Relaxed structures from a DFT study of an O vacancy near the interface of amorphous Al2O3 on amorphous InGa3Zn2O8

They can include metastable forms and reference structures, such as a clean host or a free molecule. Learned potentials proposed many of the starting structures, and made any amorphous part.

A reaction's end (Al52Ga30H2In10O157Zn20), relaxed in r2SCAN:
271
Lattice="11 0 0 0 11 0 0 0 25.3497" pbc="T T T"
O 7.854 9.411 0.15
Ga 8.359 3.832 0.27
O 0.248 9.882 0.254
In 2.519 3.912 0.473
Zn 7.602 0.352 0.723
Zn 3.574 0.637 0.678
H 8.013 6.853 0.715
O 5.514 7.311 0.726
Ga 5.545 5.306 0.934
Ga 9.559 9.062 0.906
Ga 3.455 7.392 0.99
O 5.83 3.208 1.177
O 3.691 5.497 1.151
H 7.671 7.325 1.192
O 1.501 7.728 1.174
In 0.032 6.164 1.301
O 9.097 5.248 1.365
O 8.955 2.657 1.608
O 3.015 2.265 1.667
Zn 10.905 2.838 1.695
O 3.278 10.045 1.698
O 0.365 0.944 1.762
Zn 1.409 9.718 1.876
O 8.97 10.512 2.132
O 6.283 0.354 2.173
O 0.878 4.387 2.306
O 9.859 7.773 2.334
Ga 6.049 2.103 2.598
O 6.015 5.54 2.779
O 3.905 7.805 2.811
Zn 8.366 6.365 2.928
Ga 10.271 0.353 3.154
Zn 8.729 3.628 3.246
O 7.281 7.97 3.215
Ga 2.835 1.99 3.449
Ga 5.612 7.303 3.363
Ga 3.821 9.81 3.433
In 7.269 10.009 3.482
O 0.374 9.816 3.596
O 4.654 2.542 3.845
O 0.934 6.669 3.818
O 7.272 2.451 3.947
Zn 4.79 4.58 3.88
Ga 10.723 8.058 3.956
O 2.862 0.311 4.1
Ga 1.29 4.761 4.073
O 10.011 1.847 4.271
Zn 2.771 7.108 4.338
O 8.758 5.146 4.372
O 5.392 9.729 4.379
O 1.77 2.904 4.593
O 3.115 5.184 4.67
O 8.668 10.671 4.922
O 2.913 8.89 5.056
Zn 1.591 10.353 5.124
Ga 8.312 1.512 5.206
O 5.124 7.207 5.182
Ga 5.502 2.444 5.542
O 5.908 4.257 5.611
O 10.049 7.975 5.633
O 0.538 4.675 5.819
Zn 10.711 2.886 5.865
Ga 4.582 8.836 5.984
O 6.649 1.12 6.093
In 7.815 4.941 6.263
Zn 4.804 5.826 6.412
O 8.767 2.828 6.515
In 2.452 3.834 6.535
Zn 10.754 6.3 6.593
O 4.067 2.423 6.728
In 9.14 9.562 6.695
O 0.532 10.282 6.678
O 4.532 10.432 6.992
O 7.103 9.158 7.209
O 0.964 2.433 7.447
O 1.364 7.032 7.441
Ga 6.311 10.798 7.378
O 9.214 5.705 7.512
O 6.315 6.005 7.651
Ga 0.864 8.718 7.745
Zn 1.499 0.55 7.778
O 3.643 5.07 7.754
O 4.208 8.041 7.809
O 8.874 0.233 8.1
Ga 4.455 1.915 8.445
In 8.055 2.196 8.499
O 10.13 8.797 8.455
O 6.136 1.157 8.69
Zn 2.89 6.687 8.707
Ga 3.861 9.784 8.686
In 6.187 7.82 8.773
O 3.16 0.737 8.898
Ga 5.457 4.823 8.946
O 2.014 9.56 8.863
O 7.139 3.988 9.052
Ga 0.382 2.732 9.213
Zn 8.791 5.118 9.283
O 9.665 3.217 9.548
O 5.498 9.703 9.627
O 0.256 0.875 9.726
O 4.518 3.286 9.665
O 1.622 3.954 9.824
Ga 9.594 10.94 9.812
Ga 9.519 7.896 9.92
O 4.869 6.29 9.967
O 7.791 7.316 9.977
Zn 1.918 0.051 10.369
O 10.068 6.224 10.404
Zn 6.302 0.239 10.564
O 8.21 1.014 10.574
O 2.106 6.929 10.61
Ga 3.095 3.345 10.82
O 9.81 9.471 10.985
In 0.759 5.39 11.202
O 3.013 9.798 11.291
O 2.458 1.749 11.504
In 9.167 2.605 11.684
Zn 7.862 6.32 11.739
Ga 4.452 6.368 11.767
Ga 2.204 8.293 11.883
O 5.32 1.029 12.05
O 3.538 4.676 12.039
O 0.008 3.537 12.075
O 8.197 4.462 12.129
O 6.094 6.909 12.413
Zn 3.679 0.165 12.511
O 10.292 1.048 12.805
Ga 1.066 1.552 12.768
Ga 9.867 9.122 12.846
O 3.505 7.483 12.967
O 8.518 7.848 12.968
O 0.644 8.347 12.989
O 0.677 5.661 13.301
Ga 6.189 1.869 13.397
O 1.971 0.053 13.476
Ga 6.756 8.249 13.538
O 8.035 2.116 13.617
O 5.99 3.681 13.668
Zn 4.108 4.134 13.767
Al 7.83 4.103 13.823
O 6.583 10.046 13.772
Al 0.169 4.076 13.855
O 1.384 2.787 14.033
Al 0.727 7.086 14.276
O 9.721 10.032 14.441
Ga 9.454 0.949 14.576
O 9.539 4.038 14.585
O 7.507 5.622 14.783
Al 3.767 7.523 14.808
O 4.216 5.72 15.004
O 5.529 1.371 15.112
O 5.783 7.63 15.089
O 3.408 9.325 15.086
Al 2.037 10.49 15.121
O 2.118 6.844 15.276
O 10.359 7.301 15.332
Al 6.495 10.855 15.309
O 3.321 3.448 15.512
Al 5.89 5.805 15.618
Al 8.797 6.509 15.714
Al 1.515 2.526 15.808
O 0.849 4.316 15.841
Al 2.554 5.156 15.848
O 8.086 0.387 15.911
O 10.569 1.924 15.873
O 2.335 0.966 16.035
Al 9.98 9.014 15.954
O 0.717 9.675 16.028
O 8.293 8.228 16.085
Al 4.83 2.715 16.159
Al 9.854 3.587 16.373
O 5.859 4.143 16.474
O 5.776 9.822 16.517
Al 6.624 8.229 16.737
Al 4.109 9.38 16.734
O 9.045 5.207 16.925
O 8.158 2.896 16.953
O 4.109 7.666 17.016
O 6.731 6.388 17.177
Al 7.375 4.447 17.366
Al 8.045 1.234 17.472
O 2.648 5.32 17.596
O 4.393 1.973 17.659
O 2.963 10.223 17.651
O 1.633 2.595 17.757
Al 1.211 9.653 17.76
Al 2.769 1.053 17.907
Al 2.935 6.993 18.141
O 10.266 9.149 18.087
O 10.414 3.501 18.189
O 1.48 7.987 18.229
O 6.617 0.65 18.329
Al 1.283 4.36 18.353
O 9.45 0.848 18.477
Al 0.014 1.833 18.527
O 6.925 8.559 18.465
O 0.984 0.241 18.576
O 0.215 5.76 18.591
Al 7.333 6.855 18.932
Al 10.837 7.466 18.948
Al 9.553 5.089 18.951
O 7.602 4.807 19.088
O 9.082 6.898 19.073
Al 5.219 1.597 19.213
Al 9.541 10.277 19.333
Al 6.457 10.089 19.376
O 4.799 9.381 19.642
O 3.474 0.979 19.664
O 3.538 6.811 19.769
O 1.977 4.259 20.076
O 6.046 6.466 20.096
O 0.56 1.929 20.244
O 6.035 2.949 20.151
O 8.045 10.118 20.213
Al 1.067 0.178 20.476
O 5.787 0.492 20.616
Al 6.232 4.736 20.562
Al 4.984 7.856 20.625
O 2.19 9.77 20.594
O 9.87 4.743 20.678
O 0.258 7.537 20.673
Al 3.864 10.514 20.661
Al 3.013 5.522 20.83
O 10.521 10.345 20.767
Al 1.376 3.061 21.262
O 4.447 4.659 21.434
Al 6.651 1.837 21.491
Al 0.092 5.883 21.549
Al 1.804 8.177 21.533
O 6.332 8.623 21.589
O 1.856 6.268 21.93
O 3.67 8.185 21.88
Al 7.687 9.61 21.877
O 8.334 2.381 21.965
O 7.28 4.91 22.059
Al 8.968 4.234 22.16
O 1.079 0.43 22.273
O 2.758 2.487 22.284
O 0.456 3.989 22.412
O 3.985 10.958 22.468
Al 10.696 10.187 22.59
Al 4.21 3.431 22.686
O 9.155 9.069 22.718
O 7.181 0.15 22.823
O 9.812 6.059 22.785
O 5.689 2.47 22.856
Al 2.552 0.843 23.046
O 0.887 8.845 23.031
Al 8.527 1.403 23.456
Al 6.81 5.919 23.47
O 5.21 6.5 23.486
Al 4.283 7.949 23.484
Al 5.451 10.846 23.501
Al 9.172 7.476 23.574
O 10.011 0.495 23.875
O 9.317 3.757 23.969
Al 0.085 3.965 24.1
O 5.444 9.195 24.112
O 4.125 3.535 24.449
O 2.934 8.022 24.613
O 2.137 0.547 24.696
O 7.55 1.947 24.849
Al 5.718 2.567 24.779
Al 1.097 8.371 24.766
O 5.134 0.866 24.898
O 6.811 4.775 24.914
O 0.976 5.17 25.009
O 10.267 7.677 24.993
Al 6.633 8.21 24.997
O 0.551 2.591 25.106
Al 0.429 0.745 25.228

A reaction's end (Al52Ga30H2In10O157Zn20), relaxed in r2SCAN:
271
Lattice="11 0 0 0 11 0 0 0 25.3497" pbc="T T T"
Ga 8.382 3.933 0.168
In 2.515 3.911 0.347
O 7.845 9.545 0.283
O 0.314 9.979 0.265
Zn 3.583 0.722 0.701
Zn 7.675 0.496 0.803
O 5.537 7.297 0.832
Ga 5.563 5.284 0.902
Ga 9.587 9.167 0.918
Ga 3.44 7.357 1.005
O 5.834 3.237 1.131
O 3.704 5.476 1.108
O 9.02 5.451 1.169
O 1.526 7.79 1.205
In 0.017 6.254 1.318
O 8.927 2.812 1.557
Zn 10.892 2.977 1.582
O 0.371 1.098 1.711
O 3.01 2.361 1.663
O 3.31 10.135 1.72
Zn 1.45 9.764 1.877
O 6.3 0.438 2.193
O 9.023 10.631 2.168
O 9.854 7.87 2.349
O 0.718 4.503 2.381
Ga 6.043 2.186 2.599
Zn 8.316 6.461 2.74
O 6.012 5.53 2.761
O 3.881 7.843 2.803
O 7.238 8.05 3.039
Ga 10.349 0.474 3.126
Zn 8.702 3.735 3.213
Ga 5.603 7.317 3.264
Ga 2.818 2.073 3.442
Ga 3.843 9.896 3.449
In 7.291 10.06 3.46
O 0.401 9.907 3.593
O 4.645 2.609 3.84
O 7.283 2.536 3.928
Zn 4.751 4.649 3.88
O 0.924 6.769 3.876
Ga 10.71 8.152 3.967
O 2.867 0.398 4.109
Ga 1.245 4.849 4.099
O 10.014 1.904 4.278
O 8.724 5.287 4.275
Zn 2.767 7.183 4.336
O 5.418 9.817 4.387
O 1.761 2.984 4.595
O 3.091 5.26 4.683
O 2.949 8.961 5.048
O 8.618 10.727 4.953
O 5.185 7.257 5.129
Zn 1.615 10.412 5.134
Ga 8.305 1.578 5.182
Ga 5.476 2.514 5.544
O 5.887 4.32 5.602
O 10.052 8.062 5.652
O 0.518 4.734 5.847
Zn 10.704 2.938 5.866
Ga 4.632 8.877 5.953
O 6.644 1.217 6.104
In 7.807 5.029 6.174
Zn 4.799 5.913 6.396
O 8.752 2.913 6.483
In 2.441 3.89 6.538
Zn 10.742 6.369 6.592
O 4.048 2.464 6.733
In 9.121 9.623 6.694
O 0.569 10.334 6.697
O 4.532 10.472 6.984
O 7.088 9.205 7.216
Ga 6.308 10.855 7.341
O 0.951 2.482 7.444
O 9.171 5.787 7.471
O 1.33 7.084 7.483
O 6.311 6.039 7.644
O 3.648 5.123 7.74
Zn 1.518 0.62 7.768
O 4.222 8.065 7.764
Ga 0.856 8.781 7.768
O 8.873 0.299 8.063
Ga 4.447 1.935 8.443
In 8.029 2.241 8.452
O 10.116 8.911 8.496
O 6.125 1.171 8.695
Zn 2.893 6.737 8.7
Ga 3.865 9.8 8.66
In 6.184 7.845 8.773
O 3.148 0.76 8.901
Ga 5.435 4.854 8.922
O 2.038 9.544 8.907
O 7.113 4.013 9.076
Ga 0.36 2.748 9.217
Zn 8.763 5.145 9.226
O 9.635 3.232 9.513
O 5.466 9.698 9.648
O 0.256 0.884 9.716
O 4.5 3.31 9.656
O 1.627 3.958 9.807
Ga 9.603 10.923 9.762
Ga 9.511 7.917 9.92
O 4.851 6.317 9.956
O 7.787 7.327 9.98
O 10.073 6.233 10.346
Zn 1.915 0.052 10.374
Zn 6.297 0.232 10.556
O 8.209 0.979 10.555
O 2.121 6.942 10.619
Ga 3.087 3.343 10.821
O 9.808 9.477 10.998
In 0.764 5.413 11.146
O 2.988 9.814 11.341
O 2.454 1.761 11.544
In 9.127 2.564 11.644
Zn 7.856 6.291 11.726
Ga 4.441 6.361 11.76
Ga 2.21 8.293 11.909
O 10.987 3.511 11.958
O 3.528 4.672 12.041
O 5.316 1.014 12.052
O 8.228 4.444 12.151
O 6.092 6.869 12.412
Zn 3.677 0.162 12.542
O 10.293 1.081 12.836
Ga 1.077 1.55 12.818
Ga 9.859 9.091 12.841
O 3.505 7.458 12.984
O 8.516 7.813 12.962
O 0.643 8.318 13.002
O 0.616 5.626 13.266
Ga 6.181 1.847 13.403
O 1.963 0.062 13.518
Ga 6.752 8.21 13.538
O 8.026 2.097 13.622
O 5.987 3.659 13.663
Al 0.048 4.035 13.671
Zn 4.109 4.125 13.766
Al 7.827 4.065 13.834
O 6.578 10.007 13.772
O 1.282 2.849 14.081
Al 0.713 7.033 14.264
O 9.724 10.006 14.431
Ga 9.448 0.928 14.589
O 9.555 4.008 14.6
O 7.511 5.575 14.8
Al 3.756 7.475 14.83
O 4.222 5.679 15.024
O 5.522 1.333 15.109
O 5.795 7.584 15.093
O 3.379 9.283 15.083
Al 2.01 10.449 15.15
O 2.1 6.757 15.257
O 10.351 7.254 15.323
Al 6.492 10.817 15.307
O 3.305 3.404 15.502
Al 5.894 5.758 15.633
Al 8.798 6.459 15.733
O 8.085 0.34 15.91
O 10.559 1.88 15.902
Al 1.459 2.484 15.853
Al 2.566 5.101 15.884
Al 9.971 8.967 15.926
O 2.304 0.931 16.044
O 8.298 8.187 16.093
O 0.69 9.624 16.057
Al 4.811 2.668 16.163
O 0.864 4.254 16.153
Al 9.886 3.556 16.41
O 5.858 4.088 16.484
O 5.769 9.779 16.511
Al 6.623 8.188 16.735
Al 4.098 9.348 16.723
O 8.167 2.836 16.943
O 9.052 5.158 16.937
O 4.098 7.631 16.98
O 6.737 6.34 17.189
Al 7.392 4.38 17.359
Al 8.053 1.177 17.481
O 4.372 1.894 17.645
O 2.706 5.295 17.622
O 2.932 10.16 17.641
O 1.611 2.495 17.814
Al 1.181 9.579 17.797
Al 2.74 0.984 17.923
Al 2.963 6.965 18.149
Al 1.266 4.316 18.246
O 10.278 9.075 18.159
O 6.623 0.573 18.33
O 10.365 3.433 18.268
O 1.482 7.912 18.259
O 9.441 0.783 18.508
O 6.939 8.509 18.461
O 0.966 0.166 18.619
Al 0.006 1.776 18.584
O 0.206 5.686 18.67
Al 7.341 6.811 18.936
Al 9.55 5.019 19.034
Al 10.837 7.399 19.008
O 7.603 4.71 19.089
O 9.077 6.822 19.117
Al 5.199 1.49 19.185
Al 6.466 10.018 19.39
Al 9.548 10.217 19.376
O 4.811 9.3 19.638
O 3.478 0.878 19.665
O 3.609 6.775 19.754
O 2.012 4.197 20.004
O 6.018 2.838 20.1
O 6.086 6.399 20.117
O 8.047 10.032 20.247
O 0.556 1.864 20.295
Al 1.075 0.111 20.508
Al 6.206 4.631 20.477
O 5.776 0.389 20.61
Al 5.004 7.788 20.644
O 2.188 9.696 20.604
Al 3.051 5.451 20.75
O 0.252 7.46 20.737
Al 3.874 10.413 20.686
O 9.798 4.739 20.82
O 10.518 10.299 20.817
Al 1.457 3.013 21.215
Al 6.614 1.734 21.447
O 4.474 4.585 21.368
Al 0.212 5.778 21.599
Al 1.831 8.115 21.563
O 6.325 8.556 21.63
O 8.33 2.167 21.901
O 1.976 6.242 21.875
O 3.707 8.185 21.898
Al 7.701 9.506 21.91
O 7.188 4.631 21.992
Al 8.825 3.916 22.056
O 2.829 2.401 22.204
O 1.115 0.357 22.304
O 0.646 4.01 22.367
O 4.005 10.888 22.501
Al 4.245 3.365 22.625
Al 10.723 10.147 22.628
H 8.076 6.701 22.723
O 5.698 2.368 22.826
O 9.177 9.007 22.775
O 7.178 0.036 22.857
Al 2.589 0.818 23.041
O 10.387 6.049 23.136
O 0.916 8.809 23.059
Al 6.816 5.793 23.311
Al 8.485 1.244 23.446
O 5.297 6.509 23.469
Al 4.348 7.939 23.497
Al 9.389 7.405 23.572
Al 5.459 10.811 23.55
O 9.282 3.828 23.824
O 10.022 0.471 23.872
Al 0.035 4.319 23.973
O 5.479 9.174 24.198
O 4.157 3.529 24.379
O 2.984 8.013 24.63
O 2.161 0.703 24.706
Al 5.741 2.557 24.747
H 7.75 7.269 24.711
O 7.576 1.95 24.801
O 6.809 4.774 24.824
Al 1.14 8.409 24.8
O 5.146 0.87 24.916
O 0.484 2.767 25.004
O 1.044 5.276 25.078
O 10.299 7.792 25.065
Al 0.441 0.879 25.188
Al 6.62 8.336 25.262

A reaction's end (Al52Ga30H2In10O157Zn20), relaxed in r2SCAN:
271
Lattice="11 0 0 0 11 0 0 0 25.3497" pbc="T T T"
Ga 8.386 4.006 0.193
O 7.863 9.345 0.194
O 0.331 10.002 0.269
In 2.488 3.923 0.391
Zn 7.458 0.275 0.668
Zn 3.612 0.743 0.699
O 5.578 7.199 0.72
Ga 9.58 9.129 0.915
Ga 5.521 5.232 0.95
Ga 3.498 7.373 0.999
O 9.003 5.54 1.126
O 5.75 3.188 1.195
O 3.666 5.482 1.163
In 0.04 6.262 1.3
O 1.58 7.813 1.255
O 8.93 2.902 1.582
Zn 10.874 2.98 1.625
O 0.325 1.096 1.723
O 2.962 2.339 1.68
O 3.308 10.159 1.726
Zn 1.452 9.809 1.92
O 8.966 10.586 2.112
O 6.242 0.359 2.191
O 9.877 7.857 2.344
O 0.763 4.511 2.352
Ga 6.027 2.112 2.612
Zn 8.334 6.448 2.74
O 6 5.508 2.792
O 3.957 7.866 2.788
Ga 10.269 0.45 3.107
O 7.263 8.01 3.126
Zn 8.655 3.718 3.264
Ga 5.632 7.284 3.33
Ga 3.868 9.897 3.446
Ga 2.801 2.049 3.456
In 7.282 10.028 3.464
O 0.364 9.914 3.595
O 7.26 2.476 3.937
O 4.631 2.563 3.862
Zn 4.741 4.595 3.882
O 0.936 6.764 3.879
Ga 10.717 8.142 3.969
O 2.859 0.376 4.121
Ga 1.253 4.848 4.093
O 9.985 1.896 4.261
O 8.71 5.279 4.295
Zn 2.792 7.173 4.287
O 5.419 9.815 4.424
O 1.74 2.974 4.599
O 3.093 5.246 4.676
O 8.628 10.711 4.934
O 2.939 8.943 5.032
Zn 1.6 10.389 5.128
Ga 8.3 1.555 5.201
O 5.158 7.245 5.162
Ga 5.471 2.483 5.558
O 5.885 4.291 5.611
O 10.055 8.051 5.652
Zn 10.703 2.929 5.843
O 0.511 4.73 5.838
Ga 4.603 8.872 5.969
O 6.648 1.198 6.136
In 7.796 5.022 6.195
Zn 4.786 5.876 6.398
O 8.752 2.903 6.484
In 2.428 3.879 6.54
Zn 10.735 6.358 6.592
O 4.037 2.451 6.743
In 9.112 9.609 6.689
O 0.563 10.325 6.699
O 4.519 10.465 7.004
O 7.085 9.191 7.228
O 0.941 2.473 7.439
Ga 6.297 10.835 7.367
O 9.166 5.786 7.482
O 1.314 7.073 7.5
O 6.299 6.027 7.646
O 3.633 5.109 7.747
Zn 1.518 0.613 7.762
O 4.205 8.061 7.782
Ga 0.847 8.773 7.772
O 8.863 0.291 8.058
Ga 4.439 1.927 8.453
In 8.021 2.231 8.45
O 10.105 8.908 8.495
O 6.116 1.164 8.711
Zn 2.884 6.728 8.7
Ga 3.853 9.793 8.682
In 6.173 7.834 8.775
O 3.136 0.757 8.912
Ga 5.432 4.843 8.93
O 2.023 9.542 8.914
O 7.111 4.005 9.077
Ga 0.353 2.744 9.21
Zn 8.763 5.136 9.234
O 9.629 3.227 9.513
O 0.244 0.884 9.719
O 4.498 3.304 9.664
O 5.464 9.693 9.655
O 1.619 3.956 9.803
Ga 9.596 10.917 9.756
Ga 9.502 7.912 9.916
O 4.849 6.308 9.96
O 7.778 7.322 9.982
Zn 1.896 0.051 10.376
O 10.067 6.233 10.353
Zn 6.294 0.228 10.566
O 8.206 0.974 10.555
O 2.123 6.941 10.625
Ga 3.078 3.347 10.82
O 9.804 9.474 10.993
In 0.762 5.415 11.145
O 2.982 9.818 11.338
O 2.449 1.765 11.543
In 9.124 2.565 11.639
Zn 7.849 6.293 11.727
Ga 4.433 6.364 11.76
Ga 2.204 8.297 11.909
O 10.985 3.514 11.958
O 3.518 4.675 12.043
O 5.311 1.021 12.056
O 8.227 4.445 12.147
O 6.085 6.875 12.411
Zn 3.667 0.174 12.534
O 10.289 1.089 12.834
Ga 1.071 1.563 12.813
Ga 9.854 9.093 12.834
O 3.502 7.467 12.983
O 8.511 7.817 12.961
O 0.638 8.323 13.004
O 0.609 5.633 13.268
Ga 6.176 1.856 13.405
O 1.956 0.073 13.514
Ga 6.747 8.22 13.53
O 8.021 2.1 13.621
O 5.986 3.669 13.661
Al 0.046 4.04 13.669
Zn 4.107 4.126 13.764
Al 7.826 4.071 13.829
O 6.579 10.018 13.768
O 1.284 2.859 14.079
Al 0.708 7.04 14.267
O 9.716 10.014 14.419
Ga 9.445 0.935 14.583
O 9.552 4.005 14.596
O 7.513 5.584 14.792
Al 3.755 7.487 14.825
O 4.221 5.688 15.016
O 5.522 1.345 15.116
O 5.791 7.597 15.086
O 3.377 9.295 15.079
Al 2.01 10.462 15.143
O 2.1 6.768 15.258
O 10.348 7.262 15.331
Al 6.494 10.829 15.303
O 3.308 3.411 15.503
Al 5.894 5.768 15.618
Al 8.788 6.472 15.741
Al 1.465 2.494 15.848
O 8.086 0.348 15.913
O 10.561 1.884 15.896
Al 2.571 5.11 15.877
Al 9.965 8.982 15.912
O 2.314 0.942 16.041
O 0.685 9.641 16.045
O 8.294 8.205 16.086
Al 4.81 2.675 16.173
O 0.872 4.266 16.151
Al 9.876 3.552 16.399
O 5.853 4.101 16.481
O 5.767 9.795 16.506
Al 6.62 8.205 16.729
Al 4.099 9.363 16.718
O 8.156 2.843 16.947
O 9.048 5.153 16.927
O 4.101 7.645 16.974
O 6.739 6.355 17.169
Al 7.379 4.387 17.364
Al 8.047 1.186 17.483
O 2.715 5.304 17.616
O 2.933 10.171 17.64
O 4.376 1.914 17.668
O 1.617 2.508 17.809
Al 1.179 9.596 17.783
Al 2.745 0.996 17.923
Al 2.959 6.978 18.131
O 10.369 3.44 18.247
Al 1.27 4.323 18.227
O 1.475 7.923 18.233
O 10.283 9.103 18.158
O 6.62 0.59 18.34
O 9.443 0.804 18.503
O 6.934 8.523 18.457
O 0.975 0.187 18.598
Al 0.009 1.79 18.579
O 0.219 5.692 18.675
Al 7.331 6.815 18.911
Al 9.548 5.021 18.988
O 9.084 6.831 19.009
Al 10.831 7.412 18.961
O 7.594 4.751 19.089
Al 5.209 1.526 19.214
Al 6.465 10.033 19.395
Al 9.549 10.244 19.372
O 4.801 9.328 19.625
O 3.457 0.891 19.685
O 3.582 6.808 19.748
O 2.002 4.211 19.999
O 6.047 2.877 20.134
O 6.064 6.436 20.094
O 8.052 10.042 20.247
O 0.575 1.873 20.291
Al 1.116 0.131 20.476
Al 6.217 4.688 20.539
O 5.774 0.422 20.621
Al 4.987 7.816 20.631
O 2.179 9.684 20.582
Al 3.059 5.458 20.728
O 0.208 7.478 20.709
Al 3.874 10.423 20.696
O 9.792 4.72 20.767
O 10.537 10.368 20.796
H 8.727 7.185 21.101
Al 1.473 3.021 21.21
O 4.468 4.587 21.341
Al 6.607 1.764 21.488
Al 0.204 5.721 21.514
Al 1.819 8.097 21.493
H 8.136 7.145 21.555
O 6.288 8.621 21.616
O 1.943 6.244 21.827
O 8.306 2.264 21.944
O 3.67 8.21 21.885
Al 7.688 9.543 21.919
Al 8.818 4.03 22.099
O 7.238 4.861 22.059
O 2.838 2.44 22.217
O 1.181 0.336 22.293
O 0.62 4 22.356
O 4.013 10.905 22.503
Al 10.713 10.297 22.599
Al 4.242 3.433 22.668
O 5.711 2.462 22.848
O 9.213 9.157 22.755
O 7.173 0.082 22.856
O 10.28 6.057 22.987
Al 2.625 0.863 23.057
O 0.728 8.706 23.066
O 5.074 6.353 23.384
Al 10.022 7.703 23.359
Al 8.492 1.325 23.476
Al 6.734 5.901 23.495
Al 4.309 7.893 23.476
Al 5.458 10.759 23.556
O 10.055 0.556 23.853
O 9.294 3.825 23.864
Al 0.05 4.255 23.986
O 5.477 9.108 24.158
O 4.107 3.502 24.423
O 2.967 8.062 24.624
O 2.169 0.702 24.71
Al 5.77 2.605 24.767
O 6.702 4.603 24.84
O 5.183 0.86 24.907
O 7.574 1.903 24.862
Al 1.197 8.471 24.888
O 0.513 2.771 25.032
O 1.025 5.295 25.029
Al 6.727 8.081 24.983
O 10.409 7.787 25.078
Al 0.453 0.896 25.215
